Relaxed structures: amorphous Ge32Sb20Te48

A learned potential made each cell by melting and quenching, and DFT then relaxed it at 0 K.

A cell of the glass, with its volume free (Ge32Sb20Te48), relaxed in r2SCAN+rVV10:
100
Lattice="14.6165 0 0 0 14.6165 0 0 0 14.6165" pbc="T T T"
Te 11.968 13.631 0.062
Ge 4.067 6.271 0.318
Sb 8.113 7.801 0.405
Te 7.151 1.25 0.498
Te 12.13 5.993 0.48
Te 8.372 11.811 0.659
Te 14.524 2.531 1.349
Sb 6.273 9.976 1.312
Ge 11.475 11.244 1.384
Te 4.76 4.005 1.474
Ge 1.925 0.974 1.551
Sb 7.72 4.931 1.871
Te 13.66 9.653 2.001
Te 0.722 13.271 2.118
Ge 13.085 0.265 2.359
Sb 5.339 13.651 2.547
Sb 9.354 14.171 2.461
Ge 10.403 6.118 2.561
Te 4.424 7.754 2.63
Te 0.52 6.062 2.995
Te 10.612 2.174 3.059
Te 10.271 8.677 3.321
Te 3.718 1.168 3.524
Te 3.402 11.4 3.602
Ge 6.565 6.589 3.685
Te 11.306 12.567 3.833
Sb 8.123 3.061 4.126
Te 7.367 10.769 4.111
Ge 2.211 7.598 4.444
Sb 1.749 3.933 4.454
Te 12.206 5.411 4.474
Te 7.423 14.317 4.545
Ge 8.083 8.277 4.771
Sb 1.521 13.399 4.896
Te 5.413 4.799 5.276
Ge 12.506 8.033 5.332
Te 13.753 0.782 5.438
Te 14.188 11.35 5.448
Ge 5.118 10.873 5.511
Ge 11.407 2.498 5.947
Te 9.613 4.878 5.874
Ge 2.94 5.796 6.02
Ge 1.671 9.641 5.962
Ge 0.278 2.935 6.435
Te 4.891 8.667 6.736
Te 0.269 7.469 6.866
Sb 8.966 11.338 6.9
Te 4.964 13.033 6.937
Ge 12.149 13.555 7.275
Ge 7.074 4.572 7.435
Te 10.121 0.712 7.489
Sb 8.288 8.53 7.471
Te 6.229 1.994 7.69
Te 11.075 7.634 7.695
Ge 12.434 10.07 7.727
Te 2.37 2.252 7.822
Te 13.073 4.163 7.914
Ge 1.807 14.183 8.137
Ge 7.092 12.528 8.436
Ge 2.822 5.462 8.579
Sb 1.887 10.555 8.838
Te 10.721 11.686 9.113
Te 5.463 5.746 9.227
Te 13.998 14.11 9.328
Ge 7.756 0.208 9.488
Sb 9.761 4.203 9.766
Te 5.994 10.571 9.846
Te 2.669 7.972 9.909
Te 13.926 10.218 9.985
Ge 13.953 2.723 10.068
Ge 5.225 2.88 10.052
Ge 2.926 14.094 10.426
Sb 14.52 7.287 10.6
Te 11.323 1.999 10.734
Te 8.603 7.607 10.759
Te 5.411 0.138 11.059
Sb 11.172 6.236 11.29
Sb 2.877 11.627 11.461
Te 7.605 3.453 11.578
Te 9.099 13.828 11.982
Te 1.777 1.256 12.067
Te 13.777 4.603 12.116
Te 3.351 4.848 12.095
Ge 6.986 10.869 12.245
Sb 13.885 14.327 12.497
Ge 8.869 9.202 12.812
Te 11.436 9.918 12.874
Te 0.526 11.908 13.048
Ge 8.868 1.57 13.133
Sb 6.108 6.73 13.168
Sb 0.799 8.236 13.17
Te 4.947 9.338 13.198
Ge 6.84 13.124 13.448
Sb 11.265 2.782 13.521
Ge 9.98 5.275 13.528
Ge 5.15 2.693 13.717
Sb 1.515 5.565 14.12
Ge 3.385 0.872 14.178
Ge 13.036 8.425 14.412
Te 4.006 12.973 14.42

A cell of the glass, with its volume free (Ge32Sb20Te48), relaxed in r2SCAN+rVV10:
100
Lattice="14.6213 0 0 0 14.6213 0 0 0 14.6213" pbc="T T T"
Te 12.66 6.251 0.172
Te 10.413 13.747 0.297
Ge 3.193 2.643 0.379
Te 10.174 9.25 0.508
Sb 2.069 0.158 0.673
Te 2.284 8.187 0.773
Ge 1.956 10.974 0.81
Ge 5.618 3.202 0.994
Te 7.336 12.163 1.176
Ge 9.866 2.686 1.42
Te 1.918 4.663 1.425
Te 12.376 2.861 1.814
Te 9.022 5.138 1.81
Ge 14.245 8.388 1.921
Ge 13.087 0.283 2.186
Sb 5.325 10.336 2.167
Te 4.421 14.075 2.17
Te 7.214 8.285 2.554
Te 8.322 1.435 3.131
Ge 6.933 3.77 3.185
Te 0.527 1.632 3.443
Te 11.531 8.245 3.673
Te 0.335 10.609 3.713
Ge 11.009 5.489 3.799
Te 0.056 6.172 3.828
Sb 11.889 11.609 3.839
Te 3.437 8.07 4.063
Te 9.018 11.633 4.301
Te 11.461 14.424 4.375
Te 3.62 3.933 4.496
Ge 5.838 7.141 4.616
Ge 5.802 11.357 4.709
Sb 2.195 14.048 4.669
Ge 8.888 9.018 5.044
Sb 13.596 3.133 5.304
Te 6.004 0.519 5.545
Ge 2.217 6.138 5.483
Ge 13.441 7.834 5.485
Te 8.973 5.638 5.629
Te 3.404 11.617 5.958
Te 6.428 9.257 6.31
Ge 0.257 9.743 6.307
Ge 12.901 0.787 6.408
Sb 9.372 2.812 6.4
Ge 7.303 12.858 6.429
Sb 3.17 1.523 6.524
Sb 5.344 4.808 6.617
Sb 12.633 11.327 6.747
Te 0.146 13.585 6.683
Ge 6.791 2.496 7.133
Te 12.838 5.975 7.339
Te 0.853 3.161 7.375
Te 10.49 9.407 7.403
Te 3.144 8.505 7.788
Te 9.337 14.28 7.902
Ge 5.059 12.341 8.011
Ge 10.151 6.444 8.184
Ge 1.812 12.151 8.822
Te 3.72 4.184 8.947
Te 10.144 3.755 8.967
Te 3.458 14.345 8.953
Sb 12.164 0.549 9.051
Te 6.988 6.697 9.115
Sb 8.743 10.812 9.235
Ge 2.447 6.488 9.265
Ge 12.856 12.513 9.336
Ge 14.496 6.4 9.425
Sb 6.365 2.19 9.796
Te 3.922 10.427 9.781
Te 13.714 8.878 9.888
Ge 8.27 0.306 10.237
Ge 7.827 4.428 10.252
Sb 0.069 1.355 10.426
Ge 8.42 8.439 10.598
Te 13.502 4.489 10.841
Te 10.904 11.441 10.998
Te 0.503 13.063 11.062
Sb 10.526 6.861 11.165
Te 6.941 12.961 11.31
Te 10.4 1.33 11.639
Te 3.525 7.126 11.628
Ge 4.995 4.815 12.031
Sb 0.89 9.762 11.966
Te 2.887 3.073 12.393
Sb 8.97 4.962 12.587
Te 6.758 9.016 12.572
Sb 3.094 14.101 12.635
Ge 12.049 13.928 12.71
Ge 1.265 7.325 13.102
Sb 12.006 8.47 13.127
Te 13.795 1.45 13.176
Te 3.667 11.359 13.265
Sb 8.709 11.103 13.457
Te 6.644 1.659 13.649
Sb 0.274 4.773 13.582
Ge 9.245 1.367 14.043
Ge 7.784 6.907 14.191
Ge 5.441 13.571 14.223
Te 14.086 10.769 14.265
Te 5.32 5.685 14.606

A cell of the glass, with its volume free (Ge32Sb20Te48), relaxed in r2SCAN+rVV10:
100
Lattice="14.7408 0 0 0 14.7408 0 0 0 14.7408" pbc="T T T"
Ge 2.778 5.36 0.223
Sb 8.714 4.093 0.387
Sb 13.692 9.479 0.425
Ge 11.588 6.07 0.709
Te 14.162 0.386 0.781
Te 5.509 10.225 0.84
Te 2.751 13.015 0.771
Te 9.766 9.574 1.088
Te 10.237 1.749 1.187
Ge 7.891 11.565 1.21
Ge 5.124 5.776 1.276
Te 1.692 9.104 1.288
Te 13.297 4.013 1.408
Ge 0.308 6.235 1.537
Te 2.784 2.65 1.713
Te 6.37 3.378 1.858
Ge 7.848 7.843 2.423
Ge 12.259 13.91 2.521
Te 12.769 7.698 2.603
Ge 8.156 0.829 2.766
Te 5.335 0.027 3.222
Te 13.476 11.589 3.154
Te 9.571 5.863 3.31
Ge 3.699 12.606 3.365
Sb 11.45 3.292 3.549
Te 5.368 7.15 3.468
Sb 0.728 1.505 3.575
Te 9.527 13.242 3.567
Te 1.796 5.977 3.837
Sb 6.878 12.011 3.885
Ge 7.221 4.576 4.246
Te 12.775 0.765 4.649
Ge 1.821 13.882 4.561
Sb 10.698 10.06 4.741
Te 1.962 10.028 4.984
Te 8.489 2.22 5.148
Ge 14.008 7.025 5.097
Te 4.557 3.547 5.173
Sb 1.241 3.727 5.445
Te 7.917 9.601 5.384
Sb 0.07 12.051 5.603
Ge 5.804 1.141 5.732
Te 13.201 4.544 5.823
Ge 10.007 14.252 6.092
Te 11.485 7.861 6.404
Te 3.207 14.355 6.755
Te 11.125 11.827 6.929
Te 7.501 13.577 6.908
Te 4.706 7.725 7.098
Te 7.6 5.458 7.392
Ge 2.553 9.446 7.536
Ge 13.284 9.591 7.528
Ge 5.21 4.238 7.651
Te 0.524 7.523 7.747
Ge 8.313 11.094 7.74
Ge 3.078 5.565 7.935
Te 5.4 11.202 8.086
Te 11.633 2.217 8.362
Sb 1.015 14.441 8.611
Te 1.191 3.144 8.84
Te 5.382 1.937 8.928
Te 1.062 11.581 9.128
Sb 9.012 1.715 9.208
Ge 8.557 4.362 9.552
Sb 5.399 8.813 9.671
Te 8.193 8.446 9.811
Te 12.128 13.608 9.929
Te 12.358 9.308 10.065
Sb 5.785 13.163 10.13
Te 10.61 5.883 10.188
Ge 12.133 3.803 10.401
Ge 3.266 2.453 10.472
Ge 14.5 4.573 10.552
Sb 0.492 7.226 10.645
Ge 13.593 11.532 10.566
Sb 8.573 12.507 10.555
Te 3.207 6.205 10.654
Te 2.598 14.691 10.941
Sb 13.618 0.71 11.491
Te 6.818 4.837 11.454
Ge 9.389 1.456 11.862
Te 4.354 11.509 12
Sb 8.128 10.187 12.105
Ge 3.183 4.13 12.487
Sb 11.685 2.512 12.689
Ge 8.77 13.981 12.803
Te 0.572 3.679 12.886
Ge 7.653 2.857 12.951
Te 14.713 11.66 12.951
Ge 5.533 8.908 13.215
Sb 10.815 10.277 13.234
Te 5.539 1.286 13.252
Te 13.384 7.149 13.543
Ge 13.184 13.755 13.499
Te 2.861 7.99 13.703
Ge 5.132 12.563 14.307
Sb 10.73 12.943 14.331
Sb 2.143 0.892 14.433
Te 7.137 6.903 14.637
Ge 7.072 14.243 14.692

A cell of the glass, with its volume free (Ge32Sb20Te48), relaxed in r2SCAN+rVV10:
100
Lattice="14.7413 0 0 0 14.7413 0 0 0 14.7413" pbc="T T T"
Te 9.753 2.16 0.321
Te 3.974 13.487 0.544
Ge 13.036 2.063 0.654
Sb 6.377 4.69 0.773
Ge 1.786 1.739 0.953
Te 4.729 7.713 1.104
Te 10.697 9.662 1.24
Ge 12.795 8.133 1.31
Te 11.687 5.603 1.549
Sb 6.002 10.304 1.536
Te 0.001 11.212 1.719
Te 1.124 6.383 1.76
Sb 2.926 11.09 1.813
Ge 9.496 7.247 2.016
Sb 7.354 13.1 2.03
Ge 6.769 0.976 2.179
Te 3.379 3.382 2.292
Te 11.363 14.057 2.477
Te 14.612 1.423 2.84
Ge 2.757 8.211 2.945
Te 8.166 4.652 3.163
Ge 4.699 1.497 3.48
Ge 13.898 7.29 3.503
Sb 9.644 11.951 3.529
Sb 13.808 13.454 3.809
Ge 8.166 2.106 3.936
Te 7.261 9.52 3.95
Ge 0.139 9.761 3.96
Ge 6.13 6.861 4.293
Te 3.134 14.396 4.488
Te 10.61 7.699 4.59
Sb 5.52 12.865 4.69
Te 12.086 3.522 4.766
Sb 4.238 10.301 4.934
Sb 10.517 1.053 5.129
Te 3.502 6.837 5.087
Te 12.589 10.797 5.143
Te 5.996 2.508 5.566
Te 1.62 11.388 5.649
Sb 9.597 5.39 5.746
Te 9.203 13.059 6.166
Te 0.425 5.266 6.316
Te 13.297 0.105 6.385
Te 7.303 6.737 6.811
Ge 12.46 8.03 6.906
Ge 6.7 13.411 7.074
Sb 13.137 3.717 7.37
Te 4.823 9.368 7.531
Sb 12.23 12.511 7.526
Te 9.342 2.163 7.568
Sb 4.6 0.54 7.685
Te 10.354 9.522 7.894
Te 11.328 5.83 8.33
Ge 1.944 10.63 8.326
Te 1.895 1.804 8.356
Ge 6.903 3.932 8.481
Te 4.38 5.2 8.481
Ge 1.553 6.574 8.509
Ge 6.107 11.433 8.48
Te 14.295 8.568 8.984
Ge 8.274 0.153 9.083
Te 14.631 12.497 9.097
Te 3.831 12.717 9.264
Ge 8.622 7.907 9.42
Te 6.026 1.593 9.921
Ge 3.227 3.433 10.209
Ge 7.41 10.193 10.225
Sb 10.464 3.264 10.268
Ge 11.348 10.334 10.271
Ge 1.594 0.012 10.39
Ge 5.273 6.828 10.533
Te 0.781 4.861 10.579
Ge 12.028 14.135 10.599
Te 2.935 8.344 10.668
Te 9.312 11.975 10.738
Sb 12.83 6.717 10.836
Te 8.116 4.721 10.889
Ge 13.863 10.879 11.169
Te 13.963 1.264 11.295
Te 9.781 0.78 11.473
Te 10.437 8.232 11.658
Ge 2.175 6.451 12.297
Sb 5.605 9.936 12.302
Te 3.115 1.225 12.355
Sb 4.527 12.708 12.364
Te 12.042 4.285 12.536
Te 4.418 5.195 12.626
Te 1.812 11.855 12.6
Te 12.531 12.76 12.947
Te 13.697 8.465 13.57
Ge 13.908 0.197 13.751
Sb 7.902 10.215 14.034
Ge 1.754 14.461 14.026
Sb 8.211 6.426 14.196
Ge 3.202 9.657 14.19
Te 8.481 12.989 14.151
Ge 10.175 4.662 14.315
Ge 1.402 7.83 14.254
Te 0.323 3.502 14.375
Sb 6.995 2.066 14.452

A cell of the glass, with its volume free (Ge32Sb20Te48), relaxed in r2SCAN+rVV10:
100
Lattice="14.6652 0 0 0 14.6652 0 0 0 14.6652" pbc="T T T"
Te 3.547 6.213 0.023
Sb 13.15 7.183 0.284
Ge 13.681 13.007 0.293
Ge 9.439 13.474 0.526
Te 4.282 1.574 1.001
Ge 13.97 2.84 1.017
Te 7.938 0.853 1.391
Sb 1.76 8.993 1.391
Te 10.287 3.973 1.452
Te 8.626 11.092 1.574
Ge 12.496 9.401 1.719
Te 11.704 14.177 1.769
Te 4.451 9.738 2.034
Ge 5.435 14.054 2.113
Sb 12.983 5.051 2.343
Te 0.314 0.929 2.602
Te 9.271 7.373 2.599
Ge 3.424 6.504 2.875
Te 14.527 10.709 2.901
Te 1.272 4.858 3.192
Te 2.834 13.04 3.209
Ge 10.378 9.735 3.284
Sb 9.878 1.846 3.394
Ge 4.267 2.48 3.404
Te 5.309 4.786 3.896
Ge 11.722 12.403 4.234
Ge 3.459 10.705 4.389
Te 5.891 0.665 4.527
Ge 2.167 1.642 4.481
Te 12.488 7.417 4.682
Te 12.831 3.254 4.862
Te 9.301 13.523 4.915
Te 6.778 7.769 4.991
Te 8.633 3.597 5.215
Ge 7.876 10.231 5.27
Te 2.247 8.047 5.384
Te 13.179 14.324 5.6
Ge 14.188 9.388 5.652
Sb 3.415 14.223 5.726
Ge 1.033 5.533 5.776
Te 5.582 11.539 5.959
Ge 13.197 5.497 6.345
Ge 10.787 0.449 6.46
Te 11.95 10.757 6.513
Ge 10.817 3.037 6.616
Te 1.321 2.824 6.706
Sb 4.685 7.475 6.792
Te 1.19 11.892 6.84
Sb 10.053 6.954 7.248
Te 5.804 3.072 7.312
Ge 4.725 9.899 7.892
Te 8.722 10.526 7.884
Ge 13.437 12.69 8.003
Ge 3.458 3.431 8.332
Te 13.97 7.927 8.329
Ge 11.563 4.987 8.397
Te 7.622 14.078 8.362
Sb 2.472 5.914 8.601
Ge 2.595 0.094 8.667
Ge 11.288 9.015 8.656
Ge 2.531 10.745 8.818
Sb 10.669 13.74 8.774
Te 7.76 6.521 8.964
Te 0.011 0.266 9.399
Sb 9.194 3.335 9.495
Sb 6.657 1.757 9.702
Sb 6.734 9.747 9.708
Te 0.464 4.366 9.966
Ge 0.794 9.305 10.1
Te 3.468 12.75 10.227
Te 11.095 1.385 10.294
Te 3.319 1.976 10.509
Te 13.638 11.218 10.451
Ge 7.169 12.443 10.532
Ge 13.162 6.212 10.574
Te 3.99 6.697 10.762
Te 9.718 12.056 11.322
Ge 8.752 6.503 11.428
Te 10.869 8.039 11.365
Ge 0.549 13.265 11.467
Ge 14.226 2.328 11.814
Ge 1.936 5.482 12.222
Sb 9.024 3.947 12.345
Sb 0.327 7.746 12.358
Te 6.135 3.86 12.521
Te 12.304 4.251 12.542
Te 6.531 14.095 12.541
Te 4.062 9.842 12.67
Te 12.957 14.386 12.738
Ge 9.316 14.345 12.753
Te 7.028 7.878 12.913
Sb 1.528 10.628 13.62
Sb 9.57 9.761 13.694
Te 1.212 2.964 13.858
Te 12.351 10.762 14.075
Te 2.775 13.182 14.359
Sb 11.667 1.98 14.466
Sb 5.209 11.812 14.484
Sb 10.271 7.027 14.643
Sb 6.304 5.664 14.651

A cell of the glass, with its volume free (Ge32Sb20Te48), relaxed in r2SCAN+rVV10:
100
Lattice="14.7617 0 0 0 14.7617 0 0 0 14.7617" pbc="T T T"
Te 11.708 1.224 0.029
Ge 7.813 6.758 0.201
Te 9.874 5.143 0.524
Te 5.525 11.239 0.938
Te 10.604 12.174 0.945
Te 4.004 0.481 1.084
Te 1.656 9.685 1.134
Ge 2.875 4.183 1.177
Sb 13.673 4.68 1.235
Sb 6.51 13.919 1.31
Ge 13.936 10.79 1.359
Sb 2.937 12.094 1.604
Te 14.736 13.478 1.565
Sb 0.82 2.567 1.671
Ge 12.096 14.138 1.814
Sb 5.188 2.928 1.936
Te 8.395 1.747 2.384
Te 6.537 6.342 2.504
Ge 4.315 8.035 2.539
Te 10.585 8.474 2.611
Ge 2.707 6.063 2.734
Te 0.104 6.678 2.89
Ge 9.007 4.311 3.039
Sb 8.07 9.529 3.406
Te 8.71 12.474 3.84
Te 11.637 3.8 4.028
Te 13.633 10.623 4.087
Ge 2.854 11.652 4.341
Te 11.875 14.7 4.328
Te 1.237 2.684 4.498
Ge 11.337 12.072 4.556
Ge 2.912 4.758 4.812
Sb 10.274 6.727 4.824
Te 1.391 9.562 5.117
Te 5.288 10.875 5.142
Te 5.312 3.99 5.236
Sb 14.217 5.185 5.409
Te 4.451 8.152 5.375
Te 5.352 14.233 5.448
Ge 6.654 6.547 5.938
Te 1.888 13.446 6.03
Te 8.612 8.841 6.109
Ge 7.734 13.407 6.12
Te 12.612 7.51 6.376
Te 1.746 6.005 6.825
Te 8.957 0.791 6.913
Sb 11.425 3.295 6.864
Ge 0.298 11.422 6.984
Te 11.115 11.376 7.137
Te 8.77 4.336 7.267
Ge 4.449 12.632 7.538
Sb 12.704 13.518 7.968
Te 7.307 11.682 8.077
Ge 12.348 5.514 8.18
Ge 5.947 1.757 8.319
Te 3.675 3.4 8.41
Te 14.447 2.192 8.725
Te 6.406 6.722 8.743
Sb 9.864 6.366 8.898
Ge 10.347 14.513 8.945
Sb 4.515 9.163 9.083
Ge 2.415 0.613 9.169
Te 1.7 10.7 9.247
Ge 14.343 6.217 9.711
Te 4.931 14.405 9.711
Ge 1.383 3.864 10.058
Sb 8.172 13.431 10.138
Te 12.972 8.608 10.197
Sb 8.962 9.238 10.224
Ge 4.992 4.886 10.322
Te 2.848 7.252 10.33
Ge 1.53 13.175 10.27
Ge 13.789 13.238 10.414
Te 7.108 2.8 10.599
Ge 13.389 0.909 10.781
Te 10.857 1.616 10.775
Te 10.025 11.611 11.315
Te 9.624 5.496 11.603
Sb 5.104 10.59 11.577
Te 2.305 1.876 11.703
Te 13.562 4.664 11.858
Ge 7.121 8.953 12.143
Sb 10.833 8.057 12.152
Ge 14.676 9.684 12.179
Ge 5.618 1.306 12.411
Ge 2.861 9.107 12.42
Sb 6.585 6.352 12.562
Sb 13.055 12.057 12.67
Te 2.468 12.874 12.765
Sb 14.571 1.62 13.114
Sb 2.697 5.104 13.42
Ge 10.702 13.681 13.398
Te 7.695 14.505 13.526
Ge 0.159 13.717 13.668
Ge 0.084 5.839 13.84
Te 6.139 3.491 14.065
Te 4.238 7.411 14.096
Te 13.651 8.15 14.214
Te 8.518 9.27 14.409
Ge 8.733 2.406 14.538
